Relaxed structures: GaAs/In0.5Al0.5As0.3125P0.6875 on In0.5Al0.5As0.3125P0.6875(110)

Each layer is strained to the substrate's lattice, and an alloy is one quasirandom cell.

Bulk GaAs, strained in its (110) plane (GaAs), relaxed in r2SCAN+rVV10:
{"group": "Imm2", "cell": {"a": 3.966, "b": 4.057, "c": 5.737}, "sites": [["As", "2a", 0, 0, 0.4986], ["Ga", "2b", 0, 0.5, 0.2514]]}

Bulk In0.5Al0.5As0.3125P0.6875, strained in its (110) plane (8 Al, 5 As, 8 In and 11 P atoms), relaxed in r2SCAN+rVV10:
32
Lattice="8.1133 0 0 0 11.474 0 0 0 8.094" pbc="T T T"
Al 4.095 0.031 1.039
In 8.074 0.019 1.005
As 6.086 4.066 0.996
In 4.095 5.727 0.999
In 8.067 5.758 1.047
P 2.14 10.161 0.996
As 2.02 4.187 1.103
P 5.971 10.05 1.107
P 4.067 1.394 3.045
P 8.001 7.324 3.046
Al 2.106 2.781 3.072
Al 6.007 2.812 3.107
In 2.028 8.706 3.073
Al 6.093 8.716 3.064
As 8.107 1.515 3.157
As 4.178 7.204 3.156
Al 4.088 0.029 5.034
As 2.129 4.307 4.963
In 8.033 5.721 5.027
P 6.083 10.157 4.959
Al 8.083 0.005 5.072
P 5.972 4.185 5.072
Al 4.13 5.691 5.079
P 2.033 10.269 5.074
P 7.994 1.398 6.965
In 2.054 2.731 7.041
Al 6.053 2.758 7.005
P 4.07 7.097 6.966
In 2.073 8.661 7.04
In 6.05 8.674 7.047
P 4.175 1.289 7.075
P 8.111 7.21 7.075

A superlattice of the two layers (16 Al, 42 As, 32 Ga, 16 In and 22 P atoms), relaxed in r2SCAN:
128
Lattice="8.1133 0 0 0 11.474 0 0 0 32.05" pbc="T T T"
As 6.086 4.284 0.906
Ga 4.076 5.736 0.944
Ga 4.076 0.055 0.954
Ga 8.092 0.055 0.964
As 2.027 4.365 1.03
Ga 8.096 5.743 0.963
As 2.032 10.147 1.03
As 6.08 10.113 1.045
As 4.057 1.504 2.944
Ga 6.087 2.913 2.944
As 4.06 7.213 2.922
As 8.11 7.215 2.941
As 0.001 1.499 2.95
Ga 2.028 2.916 2.992
Ga 2.029 8.642 2.965
Ga 6.084 8.63 2.985
Ga 0 0.032 4.924
Ga 4.057 0.036 4.926
As 6.086 4.362 4.931
Ga 0 5.782 4.939
Ga 4.057 5.779 4.924
As 2.03 10.086 4.949
As 2.028 4.363 4.966
As 6.084 10.09 4.956
As 0 1.485 6.906
As 4.057 1.483 6.921
Ga 2.029 2.902 6.936
Ga 6.085 2.904 6.917
As 4.058 7.229 6.911
As 8.112 7.231 6.926
Ga 2.03 8.646 6.934
Ga 6.084 8.65 6.942
Ga 4.059 0.046 8.922
Ga 8.112 0.044 8.895
As 2.029 4.357 8.916
As 6.085 4.355 8.906
Ga -0.001 5.772 8.904
Ga 4.058 5.774 8.889
As 2.028 10.099 8.916
As 6.086 10.096 8.931
As -0.001 1.503 10.868
As 4.058 1.504 10.908
Ga 2.028 2.921 10.909
Ga 6.086 2.924 10.909
As 0 7.217 10.889
As 4.057 7.221 10.871
Ga 2.029 8.637 10.89
Ga 6.085 8.637 10.913
Ga 0 0.029 12.823
Ga 4.057 0.037 12.881
As 2.034 4.365 12.903
As 6.08 4.369 12.911
Ga 0.002 5.793 12.891
Ga 4.056 5.787 12.859
As 2.03 10.102 12.86
As 6.083 10.101 12.89
As 8.112 1.492 14.767
Ga 2.045 2.853 14.845
As 0.004 7.307 14.834
As 4.056 7.273 14.804
As 4.063 1.415 14.912
Ga 6.071 2.849 14.853
Ga 2.05 8.699 14.871
Ga 6.066 8.688 14.903
P 2.132 10.06 16.808
As 2.022 4.132 16.913
As 6.085 4.098 16.95
In 4.07 5.721 16.908
In 8.092 5.746 16.936
P 5.98 9.981 16.909
Al 4.075 11.434 16.934
In 8.092 11.432 16.887
P 4.063 1.331 18.931
Al 2.105 2.725 18.904
P 8.003 7.291 18.943
In 2.03 8.661 18.934
Al 6.096 8.683 18.912
As 8.106 1.46 19.035
Al 6.003 2.758 19
As 4.18 7.176 19.07
As 2.131 4.257 20.8
P 6.083 10.116 20.818
In 8.032 5.667 20.907
P 2.031 10.225 20.94
Al 4.085 11.457 20.92
P 5.969 4.132 20.961
Al 4.13 5.643 20.972
Al 8.083 11.436 20.957
P 7.995 1.35 22.854
In 2.052 2.693 22.896
Al 6.052 2.708 22.89
P 4.068 7.044 22.862
In 2.07 8.612 22.906
In 6.051 8.624 22.906
P 4.172 1.246 22.952
P 8.11 7.157 22.954
As 6.085 4.02 24.97
In 4.092 5.683 24.996
In 8.065 5.714 25.028
P 2.138 10.11 24.959
In 8.074 11.446 24.992
Al 4.092 11.451 24.997
As 2.017 4.137 25.062
P 5.97 10 25.06
P 4.065 1.334 26.999
Al 2.106 2.72 27.024
P 8 7.286 27.025
In 2.03 8.666 27.044
Al 6.096 8.682 27.025
Al 6.006 2.75 27.066
As 8.107 1.455 27.156
As 4.182 7.166 27.155
As 2.13 4.259 28.898
P 6.086 10.111 28.925
P 5.976 4.129 29.013
In 8.035 5.657 28.986
Al 4.086 11.462 28.997
Al 4.133 5.635 29.07
P 2.032 10.214 29.062
Al 8.085 11.44 29.095
P 4.164 1.322 30.988
P 7.999 1.349 31.027
In 2.035 2.744 31.019
Al 6.068 2.766 30.98
P 4.07 7 30.999
In 2.055 8.558 30.997
In 6.068 8.575 30.974
P 8.109 7.08 31.078
